Relaxed structures from a DFT study of an adlayer of (CH3)3CN on Mo/N-terminated β-Mo2N(001)

They can include metastable forms and reference structures, such as a clean host or a free molecule. Learned potentials proposed many of the starting structures, and made any amorphous part.

A slab (C36H81Mo108N63), relaxed in rev-vdW-DF2 with the first 108 atoms held:
288
Lattice="12.7318 0 0 0 12.7318 0 0 0 30" pbc="T T F"
Mo 2.132 0 6
Mo 6.376 0 6
Mo 10.62 0 6
Mo 2.132 4.244 6
Mo 6.376 4.244 6
Mo 10.62 4.244 6
Mo 2.132 8.488 6
Mo 6.376 8.488 6
Mo 10.62 8.488 6
N 0.01 0 6.094
N 4.254 0 6.094
N 8.498 0 6.094
N 0.01 4.244 6.094
N 4.254 4.244 6.094
N 8.498 4.244 6.094
N 0.01 8.488 6.094
N 4.254 8.488 6.094
N 8.498 8.488 6.094
Mo 0.01 2.122 6.189
Mo 4.254 2.122 6.189
Mo 8.498 2.122 6.189
Mo 0.01 6.366 6.189
Mo 4.254 6.366 6.189
Mo 8.498 6.366 6.189
Mo 0.01 10.61 6.189
Mo 4.254 10.61 6.189
Mo 8.498 10.61 6.189
Mo 2.132 2.122 7.997
Mo 6.376 2.122 7.997
Mo 10.62 2.122 7.997
Mo 2.132 6.366 7.997
Mo 6.376 6.366 7.997
Mo 10.62 6.366 7.997
Mo 2.132 10.61 7.997
Mo 6.376 10.61 7.997
Mo 10.62 10.61 7.997
N 2.132 0 8.091
N 6.376 0 8.091
N 10.62 0 8.091
N 2.132 4.244 8.091
N 6.376 4.244 8.091
N 10.62 4.244 8.091
N 2.132 8.488 8.091
N 6.376 8.488 8.091
N 10.62 8.488 8.091
Mo 0.01 0 8.185
Mo 4.254 0 8.185
Mo 8.498 0 8.185
Mo 0.01 4.244 8.185
Mo 4.254 4.244 8.185
Mo 8.498 4.244 8.185
Mo 0.01 8.488 8.185
Mo 4.254 8.488 8.185
Mo 8.498 8.488 8.185
Mo 0.01 2.122 9.993
Mo 4.254 2.122 9.993
Mo 8.498 2.122 9.993
Mo 0.01 6.366 9.993
Mo 4.254 6.366 9.993
Mo 8.498 6.366 9.993
Mo 0.01 10.61 9.993
Mo 4.254 10.61 9.993
Mo 8.498 10.61 9.993
N 2.132 2.122 10.088
N 6.376 2.122 10.088
N 10.62 2.122 10.088
N 2.132 6.366 10.088
N 6.376 6.366 10.088
N 10.62 6.366 10.088
N 2.132 10.61 10.088
N 6.376 10.61 10.088
N 10.62 10.61 10.088
Mo 2.132 0 10.182
Mo 6.376 0 10.182
Mo 10.62 0 10.182
Mo 2.132 4.244 10.182
Mo 6.376 4.244 10.182
Mo 10.62 4.244 10.182
Mo 2.132 8.488 10.182
Mo 6.376 8.488 10.182
Mo 10.62 8.488 10.182
Mo 0.01 0 11.99
Mo 4.254 0 11.99
Mo 8.498 0 11.99
Mo 0.01 4.244 11.99
Mo 4.254 4.244 11.99
Mo 8.498 4.244 11.99
Mo 0.01 8.488 11.99
Mo 4.254 8.488 11.99
Mo 8.498 8.488 11.99
N 0.01 2.122 12.084
N 4.254 2.122 12.084
N 8.498 2.122 12.084
N 0.01 6.366 12.084
N 4.254 6.366 12.084
N 8.498 6.366 12.084
N 0.01 10.61 12.084
N 4.254 10.61 12.084
N 8.498 10.61 12.084
Mo 2.132 2.122 12.178
Mo 6.376 2.122 12.178
Mo 10.62 2.122 12.178
Mo 2.132 6.366 12.178
Mo 6.376 6.366 12.178
Mo 10.62 6.366 12.178
Mo 2.132 10.61 12.178
Mo 6.376 10.61 12.178
Mo 10.62 10.61 12.178
Mo 2.106 0 13.895
Mo 2.118 4.26 13.918
Mo 10.65 0.002 13.972
N 4.236 4.243 14.025
Mo 10.634 4.24 13.994
Mo 2.138 8.47 13.958
Mo 10.63 8.485 13.963
N 8.504 0.008 14.08
Mo 4.278 2.12 14.131
Mo 6.384 4.25 14.101
N 0.006 4.253 14.102
Mo 4.254 6.343 14.146
N 0.011 8.494 14.101
N 4.237 8.484 14.101
Mo 6.369 8.498 14.057
N 8.509 8.489 14.114
N 0.006 12.728 14.147
N 4.218 12.72 14.05
Mo 6.372 12.712 14.146
Mo 0.014 2.105 14.204
N 8.517 4.252 14.169
Mo 8.612 6.34 14.243
Mo 0.076 6.383 14.246
Mo 0.039 10.614 14.231
Mo 4.313 10.619 14.173
Mo 8.623 2.142 14.251
Mo 8.589 10.609 14.257
Mo 2.084 2.103 15.785
Mo 2.176 6.366 15.824
Mo 2.146 10.601 15.793
N 2.189 -0.001 15.922
Mo 6.348 2.146 15.945
Mo 10.675 2.109 15.929
N 2.206 4.223 15.946
Mo 10.65 6.363 15.931
Mo 10.6 10.602 15.919
Mo 4.454 0.277 16.035
Mo 4.414 4.019 16.015
N 2.245 8.474 16.046
N 10.708 8.483 16.025
N 10.781 12.73 16.042
N 10.71 4.232 16.084
Mo 6.2 6.39 16.055
N 6.562 8.489 16.078
Mo 6.15 10.566 16.091
N 6.536 4.271 16.181
Mo 4.477 8.412 16.222
Mo 8.628 0.061 16.284
Mo 0.124 4.299 16.34
Mo 0.137 8.564 16.328
N 6.509 12.703 16.251
Mo 8.586 8.342 16.372
Mo 8.618 4.088 16.537
Mo 0.136 12.609 16.493
N 4.733 2.281 17.279
H 3.31 11.546 17.297
H 2.305 1.031 17.639
N 4.986 6.797 17.585
N 4.933 9.884 17.597
H 3.291 4.45 17.759
H 9.678 10.14 17.844
H 2.257 2.868 17.896
H 2.6 6.136 17.894
H 1.98 10.412 17.913
H 11.434 6.273 18.024
N 8.824 12.652 18.045
N 0.142 4.344 18.118
N 8.512 8.133 18.134
N 0.043 8.541 18.105
H 7.544 10.277 18.064
H 4.679 12.509 18.123
H 5.538 4.083 18.21
C 2.883 11.028 18.167
C 2.596 1.884 18.275
N 8.596 3.762 18.297
H 10.507 7.832 18.277
H 2.694 8.465 18.309
N 0.286 12.454 18.283
C 3.217 5.349 18.385
H 10.899 11.408 18.368
H 11.326 2.436 18.473
H 0.265 1.927 18.588
C 4.088 1.895 18.559
H 6.625 5.388 18.624
H 7.517 1.323 18.662
C 11.127 7.072 18.746
C 3.997 10.149 18.714
C 10.054 10.781 18.678
H 6.764 11.766 18.664
H 6.359 2.64 18.834
C 4.553 5.937 18.77
H 0.866 6.028 18.842
H 2.499 11.824 18.796
C 4.628 0.534 18.93
C 5.675 4.925 18.89
C 7.493 10.987 18.899
H 6.312 9.012 18.979
C 12.207 2.427 19.136
C 3.358 8.838 19.097
C 8.839 11.66 19.088
H 9.728 1.479 19.218
H 1.996 1.727 19.16
H 2.604 5.046 19.235
H 8.381 5.758 19.159
H 6.151 7.315 19.174
H 5.656 0.618 19.278
C 7.181 2.131 19.319
C 12.391 7.752 19.263
H 4.165 8.144 19.262
H 0.378 10.103 19.391
H 10.422 10.067 19.415
C 12.605 3.847 19.461
H 10.535 6.594 19.511
H 1.731 7.42 19.543
C 8.138 7.914 19.522
C 8.331 3.074 19.581
H 10.566 4.631 19.617
C 0.821 6.833 19.572
C 6.645 8.178 19.589
H 4.033 0.1 19.73
H 11.03 0.208 19.693
H 7.158 10.463 19.79
C 0.365 12.241 19.766
C 4.19 2.668 19.917
H 3.792 3.677 19.875
H 5.751 4.531 19.898
H 11.965 1.876 20.039
C 9.478 2.191 20.007
C 8.334 6.475 19.984
H 2.783 8.953 20.027
H 5.373 11.369 20.035
H 1.911 3.292 20.115
C 4.586 10.625 20.079
C 0.771 10.813 20.122
C 11.481 4.567 20.215
H 1.849 10.684 20.199
H 6.852 1.703 20.278
H 10.333 2.765 20.311
C 4.28 6.357 20.291
H 2.388 0.21 20.378
H 5.184 2.697 20.354
C 11.702 12.451 20.392
C 1.033 3.807 20.483
H 11.788 5.56 20.537
H 3.343 6.885 20.464
H 8.752 9.775 20.546
C 1.336 0.341 20.647
H 3.56 2.102 20.621
H 7.491 6.239 20.637
H 0.737 6.431 20.586
H 9.232 6.357 20.603
H 6.353 8.325 20.64
C 12.122 8.394 20.65
C 8.836 8.706 20.634
H 4.981 9.758 20.619
C 8.755 12.114 20.579
H 1.101 1.402 20.717
H 9.881 8.428 20.714
H 11.508 9.295 20.656
H 3.767 11.025 20.698
H 11.265 11.493 20.681
H 7.844 12.712 20.702
H 1.336 4.795 20.836
H 4.182 5.391 20.81
H 5.089 6.894 20.786
H 9.139 1.657 20.893
C 8.035 3.846 20.9
H 7.142 4.465 20.895
H 9.592 12.671 20.977
H 11.278 4.005 21.139
H 0.373 10.611 21.121
H 8.888 4.443 21.237
H 0.338 8.62 21.151
H 8.633 11.238 21.225
H 11.762 0.331 21.306
H 11.621 7.625 21.259
H 0.667 3.264 21.368
H 8.351 8.407 21.577
H 7.873 3.067 21.659
H 1.227 12.659 21.662

A slab (C36H81Mo108N63), relaxed in rev-vdW-DF2 with the first 108 atoms held:
288
Lattice="12.7318 0 0 0 12.7318 0 0 0 30" pbc="T T F"
Mo 2.132 0 6
Mo 6.376 0 6
Mo 10.62 0 6
Mo 2.132 4.244 6
Mo 6.376 4.244 6
Mo 10.62 4.244 6
Mo 2.132 8.488 6
Mo 6.376 8.488 6
Mo 10.62 8.488 6
N 0.01 0 6.094
N 4.254 0 6.094
N 8.498 0 6.094
N 0.01 4.244 6.094
N 4.254 4.244 6.094
N 8.498 4.244 6.094
N 0.01 8.488 6.094
N 4.254 8.488 6.094
N 8.498 8.488 6.094
Mo 0.01 2.122 6.189
Mo 4.254 2.122 6.189
Mo 8.498 2.122 6.189
Mo 0.01 6.366 6.189
Mo 4.254 6.366 6.189
Mo 8.498 6.366 6.189
Mo 0.01 10.61 6.189
Mo 4.254 10.61 6.189
Mo 8.498 10.61 6.189
Mo 2.132 2.122 7.997
Mo 6.376 2.122 7.997
Mo 10.62 2.122 7.997
Mo 2.132 6.366 7.997
Mo 6.376 6.366 7.997
Mo 10.62 6.366 7.997
Mo 2.132 10.61 7.997
Mo 6.376 10.61 7.997
Mo 10.62 10.61 7.997
N 2.132 0 8.091
N 6.376 0 8.091
N 10.62 0 8.091
N 2.132 4.244 8.091
N 6.376 4.244 8.091
N 10.62 4.244 8.091
N 2.132 8.488 8.091
N 6.376 8.488 8.091
N 10.62 8.488 8.091
Mo 0.01 0 8.185
Mo 4.254 0 8.185
Mo 8.498 0 8.185
Mo 0.01 4.244 8.185
Mo 4.254 4.244 8.185
Mo 8.498 4.244 8.185
Mo 0.01 8.488 8.185
Mo 4.254 8.488 8.185
Mo 8.498 8.488 8.185
Mo 0.01 2.122 9.993
Mo 4.254 2.122 9.993
Mo 8.498 2.122 9.993
Mo 0.01 6.366 9.993
Mo 4.254 6.366 9.993
Mo 8.498 6.366 9.993
Mo 0.01 10.61 9.993
Mo 4.254 10.61 9.993
Mo 8.498 10.61 9.993
N 2.132 2.122 10.088
N 6.376 2.122 10.088
N 10.62 2.122 10.088
N 2.132 6.366 10.088
N 6.376 6.366 10.088
N 10.62 6.366 10.088
N 2.132 10.61 10.088
N 6.376 10.61 10.088
N 10.62 10.61 10.088
Mo 2.132 0 10.182
Mo 6.376 0 10.182
Mo 10.62 0 10.182
Mo 2.132 4.244 10.182
Mo 6.376 4.244 10.182
Mo 10.62 4.244 10.182
Mo 2.132 8.488 10.182
Mo 6.376 8.488 10.182
Mo 10.62 8.488 10.182
Mo 0.01 0 11.99
Mo 4.254 0 11.99
Mo 8.498 0 11.99
Mo 0.01 4.244 11.99
Mo 4.254 4.244 11.99
Mo 8.498 4.244 11.99
Mo 0.01 8.488 11.99
Mo 4.254 8.488 11.99
Mo 8.498 8.488 11.99
N 0.01 2.122 12.084
N 4.254 2.122 12.084
N 8.498 2.122 12.084
N 0.01 6.366 12.084
N 4.254 6.366 12.084
N 8.498 6.366 12.084
N 0.01 10.61 12.084
N 4.254 10.61 12.084
N 8.498 10.61 12.084
Mo 2.132 2.122 12.178
Mo 6.376 2.122 12.178
Mo 10.62 2.122 12.178
Mo 2.132 6.366 12.178
Mo 6.376 6.366 12.178
Mo 10.62 6.366 12.178
Mo 2.132 10.61 12.178
Mo 6.376 10.61 12.178
Mo 10.62 10.61 12.178
N 4.292 0.004 14.003
N 0.048 4.248 14.003
N 4.286 4.225 14.019
N 0.042 8.469 14.019
N 8.536 8.491 14.003
N 8.53 12.713 14.019
Mo 8.524 2.183 14.103
Mo 2.155 4.236 14.08
Mo 6.401 4.21 14.137
Mo 4.28 6.427 14.103
Mo 2.157 8.454 14.137
Mo 10.643 8.48 14.08
Mo 0.036 10.671 14.103
Mo 6.399 12.724 14.08
Mo 10.645 12.698 14.137
N 0.012 0.002 14.158
Mo 0.046 2.084 14.249
Mo 4.239 2.122 14.226
N 8.5 4.246 14.158
Mo 10.616 4.22 14.166
Mo 8.535 6.328 14.249
Mo 12.727 6.365 14.226
N 4.256 8.49 14.158
Mo 6.372 8.464 14.165
Mo 4.291 10.572 14.249
Mo 8.483 10.609 14.226
Mo 2.129 12.708 14.165
Mo 2.005 2.119 15.934
Mo 10.492 6.363 15.934
Mo 6.249 10.607 15.934
Mo 8.403 0.307 15.999
Mo 10.547 2.206 16.035
Mo 12.601 4.196 16.003
Mo 4.159 4.551 15.999
Mo 6.304 6.45 16.036
Mo 8.357 8.44 16.003
Mo 12.647 8.795 15.999
Mo 2.06 10.694 16.035
Mo 4.113 12.684 16.003
N 10.646 0.052 16.223
N 2.036 4.199 16.182
N 6.402 4.296 16.223
N 10.524 8.443 16.183
N 2.158 8.54 16.223
N 6.28 12.687 16.183
N 1.916 0.074 16.274
N 10.404 4.318 16.275
N 6.16 8.562 16.275
Mo 6.203 2.124 16.406
Mo 1.959 6.367 16.406
Mo 10.447 10.611 16.406
Mo 12.626 0.465 17.032
Mo 8.382 4.708 17.034
Mo 4.138 8.952 17.033
N 8.381 2.282 17.062
N 4.138 6.525 17.062
N 12.626 10.769 17.062
H 11.86 4.199 17.821
H 7.617 8.443 17.821
H 3.373 12.687 17.821
N 5.271 2.018 17.931
H 2.808 2.613 17.881
N 1.027 6.262 17.931
H 11.295 6.855 17.882
N 9.515 10.506 17.932
H 7.051 11.099 17.882
H 3.908 4.09 18.043
H 12.395 8.334 18.042
H 8.15 12.578 18.043
H 10.91 2.145 18.062
H 6.667 6.39 18.062
H 2.423 10.633 18.062
H 9.941 0.03 18.267
H 5.699 4.274 18.268
H 1.455 8.517 18.267
H 0.86 3.77 18.359
H 9.348 8.014 18.359
H 5.104 12.259 18.36
C 8.765 1.886 18.47
C 4.522 6.13 18.47
C 0.278 10.374 18.47
C 4.169 0.045 18.596
C 8.961 0.386 18.576
C 12.657 4.289 18.596
C 4.719 4.63 18.576
C 8.413 8.533 18.596
C 0.475 8.873 18.576
C 10.103 2.521 18.749
H 10.064 3.605 18.714
C 5.86 6.766 18.749
H 5.82 7.85 18.714
C 1.616 11.009 18.749
H 1.576 12.093 18.713
N 12.646 0.79 18.829
N 8.402 5.034 18.831
N 4.158 9.278 18.83
C 4.366 1.509 18.943
C 2.979 2.183 18.887
C 0.122 5.752 18.944
C 11.468 6.427 18.888
C 8.61 9.996 18.944
C 7.223 10.67 18.888
H 2.18 1.463 19.077
H 10.669 5.707 19.079
H 6.424 9.95 19.078
H 6.902 1.413 19.299
H 2.659 5.656 19.299
H 11.147 9.9 19.299
H 7.237 3.141 19.378
H 12.162 3.751 19.395
H 2.993 7.385 19.378
H 7.918 7.994 19.395
H 11.482 11.629 19.377
H 3.673 12.239 19.396
C 7.678 2.154 19.482
C 3.434 6.398 19.482
C 11.922 10.642 19.482
H 8.786 0.06 19.61
H 2.883 3.015 19.596
H 4.544 4.304 19.611
H 11.372 7.259 19.597
H 0.3 8.548 19.61
H 7.127 11.502 19.597
H 10.505 2.195 19.71
H 6.262 6.44 19.709
H 2.018 10.683 19.709
H 10.518 0.378 20.38
C 12.684 0.903 20.351
C 4.837 1.612 20.418
H 1.053 2.83 20.417
H 6.273 4.629 20.384
C 8.441 5.147 20.352
C 0.594 5.856 20.418
H 9.54 7.074 20.416
H 2.03 8.87 20.382
C 4.197 9.391 20.352
C 9.082 10.099 20.418
H 5.296 11.319 20.416
H 8.05 1.995 20.507
H 3.806 6.239 20.507
H 12.294 10.482 20.506
H 2.077 0.362 20.697
H 5.631 0.897 20.665
H 5.189 2.621 20.668
H 10.565 4.606 20.698
H 1.388 5.14 20.665
H 0.946 6.864 20.668
H 6.321 8.85 20.698
H 9.876 9.384 20.665
H 9.434 11.108 20.669
C 0.218 2.327 20.905
H 12.058 2.958 20.868
H 9.439 3.24 20.892
C 8.707 6.571 20.905
H 7.815 7.202 20.868
H 5.196 7.484 20.892
C 4.463 10.815 20.905
H 3.57 11.446 20.868
H 0.951 11.728 20.891
C 1.074 0.068 21.027
C 9.562 4.312 21.028
C 5.319 8.556 21.028
C 11.362 0.45 21.064
H 3.977 1.383 21.067
C 7.119 4.694 21.066
H 12.466 5.626 21.067
C 2.875 8.938 21.065
H 8.222 9.87 21.067
H 7.232 3.716 21.547
H 2.988 7.96 21.548
H 11.477 12.206 21.55
H 11.097 1.175 21.849
H 6.859 5.416 21.855
H 2.613 9.661 21.853
H 0.463 2.226 21.973
H 8.953 6.471 21.973
H 4.709 10.715 21.973
H 1.015 0.263 22.108
H 9.502 4.507 22.109
H 5.259 8.751 22.109

A slab (C36H81Mo108N63), relaxed in rev-vdW-DF2 with the first 108 atoms held:
288
Lattice="12.7318 0 0 0 12.7318 0 0 0 30" pbc="T T F"
Mo 2.132 0 6
Mo 6.376 0 6
Mo 10.62 0 6
Mo 2.132 4.244 6
Mo 6.376 4.244 6
Mo 10.62 4.244 6
Mo 2.132 8.488 6
Mo 6.376 8.488 6
Mo 10.62 8.488 6
N 0.01 0 6.094
N 4.254 0 6.094
N 8.498 0 6.094
N 0.01 4.244 6.094
N 4.254 4.244 6.094
N 8.498 4.244 6.094
N 0.01 8.488 6.094
N 4.254 8.488 6.094
N 8.498 8.488 6.094
Mo 0.01 2.122 6.189
Mo 4.254 2.122 6.189
Mo 8.498 2.122 6.189
Mo 0.01 6.366 6.189
Mo 4.254 6.366 6.189
Mo 8.498 6.366 6.189
Mo 0.01 10.61 6.189
Mo 4.254 10.61 6.189
Mo 8.498 10.61 6.189
Mo 2.132 2.122 7.997
Mo 6.376 2.122 7.997
Mo 10.62 2.122 7.997
Mo 2.132 6.366 7.997
Mo 6.376 6.366 7.997
Mo 10.62 6.366 7.997
Mo 2.132 10.61 7.997
Mo 6.376 10.61 7.997
Mo 10.62 10.61 7.997
N 2.132 0 8.091
N 6.376 0 8.091
N 10.62 0 8.091
N 2.132 4.244 8.091
N 6.376 4.244 8.091
N 10.62 4.244 8.091
N 2.132 8.488 8.091
N 6.376 8.488 8.091
N 10.62 8.488 8.091
Mo 0.01 0 8.185
Mo 4.254 0 8.185
Mo 8.498 0 8.185
Mo 0.01 4.244 8.185
Mo 4.254 4.244 8.185
Mo 8.498 4.244 8.185
Mo 0.01 8.488 8.185
Mo 4.254 8.488 8.185
Mo 8.498 8.488 8.185
Mo 0.01 2.122 9.993
Mo 4.254 2.122 9.993
Mo 8.498 2.122 9.993
Mo 0.01 6.366 9.993
Mo 4.254 6.366 9.993
Mo 8.498 6.366 9.993
Mo 0.01 10.61 9.993
Mo 4.254 10.61 9.993
Mo 8.498 10.61 9.993
N 2.132 2.122 10.088
N 6.376 2.122 10.088
N 10.62 2.122 10.088
N 2.132 6.366 10.088
N 6.376 6.366 10.088
N 10.62 6.366 10.088
N 2.132 10.61 10.088
N 6.376 10.61 10.088
N 10.62 10.61 10.088
Mo 2.132 0 10.182
Mo 6.376 0 10.182
Mo 10.62 0 10.182
Mo 2.132 4.244 10.182
Mo 6.376 4.244 10.182
Mo 10.62 4.244 10.182
Mo 2.132 8.488 10.182
Mo 6.376 8.488 10.182
Mo 10.62 8.488 10.182
Mo 0.01 0 11.99
Mo 4.254 0 11.99
Mo 8.498 0 11.99
Mo 0.01 4.244 11.99
Mo 4.254 4.244 11.99
Mo 8.498 4.244 11.99
Mo 0.01 8.488 11.99
Mo 4.254 8.488 11.99
Mo 8.498 8.488 11.99
N 0.01 2.122 12.084
N 4.254 2.122 12.084
N 8.498 2.122 12.084
N 0.01 6.366 12.084
N 4.254 6.366 12.084
N 8.498 6.366 12.084
N 0.01 10.61 12.084
N 4.254 10.61 12.084
N 8.498 10.61 12.084
Mo 2.132 2.122 12.178
Mo 6.376 2.122 12.178
Mo 10.62 2.122 12.178
Mo 2.132 6.366 12.178
Mo 6.376 6.366 12.178
Mo 10.62 6.366 12.178
Mo 2.132 10.61 12.178
Mo 6.376 10.61 12.178
Mo 10.62 10.61 12.178
Mo 2.128 4.256 13.948
N 0 4.246 14.022
N 4.25 4.212 14.048
Mo 6.369 4.205 14.031
N 8.511 4.231 14.015
Mo 2.119 8.476 13.956
Mo 6.402 8.491 13.968
Mo 10.592 8.503 14.012
Mo 6.375 12.73 13.979
Mo 0.035 2.026 14.098
Mo 10.63 4.233 14.127
N 4.255 8.476 14.078
N 12.728 8.491 14.073
Mo 8.486 10.523 14.1
N 0.016 12.715 14.131
Mo 2.108 12.708 14.086
N 8.518 12.7 14.054
Mo 10.653 0.041 14.242
Mo 4.292 2.045 14.196
Mo 8.408 2.138 14.174
Mo 0.035 6.365 14.215
Mo 4.186 6.364 14.212
Mo 8.512 6.364 14.248
N 8.497 8.45 14.189
Mo -0.001 10.639 14.241
Mo 4.255 10.614 14.215
N 4.25 12.701 14.168
Mo 2.096 2.03 15.903
Mo 6.333 2.117 15.909
Mo 6.427 6.321 15.883
Mo 2.175 6.371 15.85
Mo 6.315 10.607 15.869
N 6.437 0.035 16.029
Mo 12.673 3.918 15.984
N 2.059 4.23 15.988
Mo 8.477 4.178 16.014
Mo 10.562 6.345 15.967
N 2.115 8.46 16.027
Mo 1.974 10.561 15.962
Mo 8.717 0.392 16.062
N 6.337 4.23 16.11
N 6.481 8.461 16.067
N 10.499 8.5 16.096
Mo 10.843 10.63 16.057
Mo 4.155 4.164 16.198
N 10.571 4.248 16.242
Mo 4.377 8.471 16.24
N 2.1 12.632 16.237
Mo 12.663 8.363 16.273
N 8.572 10.967 16.264
N 10.884 0.028 16.373
Mo 4.342 12.609 16.492
Mo 8.449 7.996 16.692
Mo 10.728 2.156 16.797
N 0.158 2.007 17.141
Mo 0.086 12.335 17.266
H 2.925 2.526 17.605
C 8.364 11.129 17.737
H 0.982 4.675 17.763
H 6.131 11.109 17.809
H 3.25 6.157 17.857
H 9.936 9.653 17.934
H 9.006 0.653 18.024
N 4.211 4.101 17.971
H 11.577 5.59 18.008
H 1.533 6.888 17.972
N 12.565 7.874 17.977
N 4.181 8.29 18.004
H 6.43 2.826 18.103
H 10.153 6.747 18.087
H 7.22 0.263 18.238
H 8.147 3.352 18.184
H 6.918 9.476 18.15
H 2.548 9.957 18.174
C 7.038 10.555 18.208
H 10.429 11.355 18.321
N 4.432 12.519 18.293
C 8.237 12.586 18.291
H 2.281 0.974 18.358
C 2.222 2.062 18.359
C 0.785 2.518 18.415
H 6.487 5.316 18.439
C 9.618 10.606 18.371
N 10.299 2.392 18.511
H 9.12 4.821 18.54
C 2.503 6.695 18.475
N 8.356 7.986 18.508
C 0.637 4.017 18.582
C 11.004 6.278 18.637
H 5.132 1.834 18.809
H 12.334 4.232 18.842
H 1.199 9.022 18.84
C 5.783 2.693 18.992
C 8.639 3.942 18.983
C 3.149 8.006 18.976
C 2.25 9.262 18.986
H 6.026 7.535 19.105
N 12.721 11.975 19.05
H 2.76 2.431 19.233
C 4.952 3.95 19.181
H 5.06 6.045 19.176
C 11.93 7.367 19.162
H 4.605 10.117 19.165
C 5.768 5.224 19.269
H 2.293 5.998 19.288
H 6.91 10.844 19.252
H 8.503 12.476 19.348
H 1.27 4.311 19.43
H 10.526 5.711 19.433
H 10.13 8.477 19.41
H 11.586 9.467 19.407
H 9.466 10.403 19.421
H 11.908 1.811 19.674
C 0.257 1.958 19.704
C 9.627 2.988 19.654
H 7.861 4.253 19.678
C 4.427 12.245 19.748
H 6.436 2.508 19.847
C 11.152 8.531 19.762
H 2.247 12.117 19.785
H 0.737 1.008 19.853
H 8.022 1.516 19.935
H 2.384 9.821 19.908
C 6.462 7.932 20.017
C 7.984 7.966 19.956
C 4.695 10.76 20.046
H 0.631 5.924 20.082
H 6.074 8.939 20.124
H 6.296 5.319 20.226
H 8.416 5.84 20.164
H 10.45 12.46 20.186
H 6.469 0.202 20.266
H 11.351 4.261 20.308
C 0.054 6.812 20.324
H 2.9 0.919 20.424
H 0.384 9.677 20.449
C 3.065 12.573 20.357
C 8.816 1.991 20.506
H 0.52 2.625 20.541
C 4.136 3.866 20.499
H 3.363 4.647 20.532
C 3.543 7.729 20.453
H 5.688 10.64 20.487
H 4.071 6.78 20.58
H 7.972 10.136 20.561
C 12.473 11.787 20.577
C 5.447 0.253 20.656
H 3.655 2.894 20.665
C 10.527 3.676 20.713
C 8.57 6.76 20.713
H 0.725 7.585 20.717
H 10.553 10.748 20.669
H 3.995 10.421 20.817
C 10.958 11.739 20.833
H 9.466 1.225 20.945
H 5.182 1.294 20.853
H 9.64 6.882 20.913
H 6.131 7.36 20.891
H 4.143 8.524 20.898
H 11.173 8.514 20.859
C 8.323 9.161 20.913
H 2.611 7.657 21.032
H 12.089 6.544 21.134
C 0.391 10.506 21.141
H 9.373 9.235 21.202
H 8.347 2.545 21.335
H 9.898 4.34 21.325
H 10.958 2.923 21.386
H 4.816 4.031 21.351
H 1.427 10.694 21.449
H 3.053 12.178 21.383
H 1.233 0.422 21.628
H 5.435 12.464 21.626
C 0.189 0.114 21.658
H 12.282 1.002 21.679
H 8.063 6.675 21.688
H 7.76 8.948 21.835
H 10.75 12 21.882
H 12.564 10.209 22.043
H 0.037 12.327 22.617
